Relaxed point defects in MoRu3 (P-6m2)

Each is one defect in a periodic cell, named by the atoms that it adds and removes. Nearby atoms may have rearranged, and its site needn't be the most stable one. Unless it was free, the lattice is the bulk crystal's, which may come from another functional.

Cd in place of one Mo atom (CdMo11Ru36), relaxed in r2SCAN:
48
Lattice="8.1855 4.7259 0 -8.1855 4.7259 0 27.285 0 8.6983" pbc="T T T"
Cd 0 0 0
Mo -4.041 2.333 0
Mo 4.041 2.333 0
Mo -1.329 2.409 0.001
Mo 1.329 2.409 -0.001
Mo -5.435 4.673 0.001
Mo -2.729 4.726 0.027
Mo 5.435 4.673 -0.001
Mo 0 4.786 0
Mo -1.421 7.096 0.001
Mo 1.421 7.096 -0.001
Ru 5.463 1.576 2.219
Ru 8.191 1.586 2.236
Ru 1.367 3.935 2.213
Ru 4.094 3.943 2.213
Ru 12.274 3.943 2.219
Ru 2.724 6.3 2.213
Ru 5.463 6.291 2.236
Ru 10.902 6.301 2.236
Ru 6.819 8.658 2.219
Ru 6.8 3.92 2.28
Ru 9.576 3.929 2.28
Ru 8.181 6.329 2.28
Ru 9.565 2.372 4.349
Ru 12.281 2.366 4.342
Ru 17.72 2.372 4.349
Ru 13.643 4.726 4.349
Ru 16.367 4.726 4.342
Ru 19.1 4.726 4.317
Ru 12.28 7.085 4.342
Ru 13.643 9.434 4.349
Ru 15.004 2.366 4.357
Ru 8.186 4.726 4.381
Ru 10.918 4.726 4.357
Ru 15.005 7.085 4.357
Ru 17.709 3.929 6.418
Ru 20.485 3.92 6.418
Ru 19.104 6.329 6.418
Ru 19.094 1.586 6.462
Ru 21.822 1.576 6.48
Ru 15.011 3.943 6.48
Ru 23.191 3.943 6.485
Ru 25.918 3.935 6.485
Ru 16.383 6.301 6.462
Ru 21.822 6.291 6.462
Ru 24.561 6.3 6.485
Ru 20.466 8.658 6.48
Mo 30.014 4.726 8.672

Cd in place of one Ru atom (CdMo12Ru35), relaxed in r2SCAN:
48
Lattice="8.1855 4.7259 0 -8.1855 4.7259 0 27.285 0 8.6983" pbc="T T T"
Mo -1.351 2.371 0
Mo 4.09 2.364 0.001
Mo -5.457 4.71 0
Mo 0.002 4.728 0.001
Mo 2.729 4.726 0
Mo 8.186 4.726 0.012
Mo -1.378 7.097 0
Mo 4.093 7.086 0.001
Ru 6.788 3.921 2.136
Ru 9.581 3.918 2.136
Ru 8.187 6.338 2.136
Ru 5.452 1.566 2.221
Ru 8.184 1.578 2.241
Ru 1.368 3.945 2.218
Ru 4.085 3.938 2.218
Ru 12.289 3.938 2.221
Ru 2.732 6.295 2.218
Ru 5.46 6.301 2.241
Ru 10.912 6.298 2.241
Ru 6.816 8.673 2.221
Ru 12.272 2.366 4.349
Ru 14.986 2.41 4.35
Ru 17.756 2.41 4.349
Cd 8.186 4.726 4.349
Ru 10.965 4.72 4.35
Ru 16.371 4.719 4.349
Ru 19.1 4.726 4.338
Ru 21.777 4.72 4.349
Ru 14.976 7.047 4.35
Ru 17.766 7.047 4.349
Ru 12.284 7.092 4.349
Ru 13.643 4.726 4.361
Ru 19.096 1.575 6.457
Ru 21.824 1.569 6.481
Ru 15.003 3.945 6.481
Ru 17.741 3.947 6.478
Ru 20.453 3.938 6.478
Ru 16.373 6.304 6.457
Ru 19.105 6.292 6.478
Ru 21.83 6.298 6.457
Ru 20.471 8.664 6.481
Ru 23.161 3.918 6.562
Ru 25.954 3.921 6.562
Ru 24.555 6.338 6.562
Mo 28.652 2.364 8.697
Mo 24.557 4.726 8.686
Mo 32.74 4.728 8.697
Mo 28.649 7.086 8.697
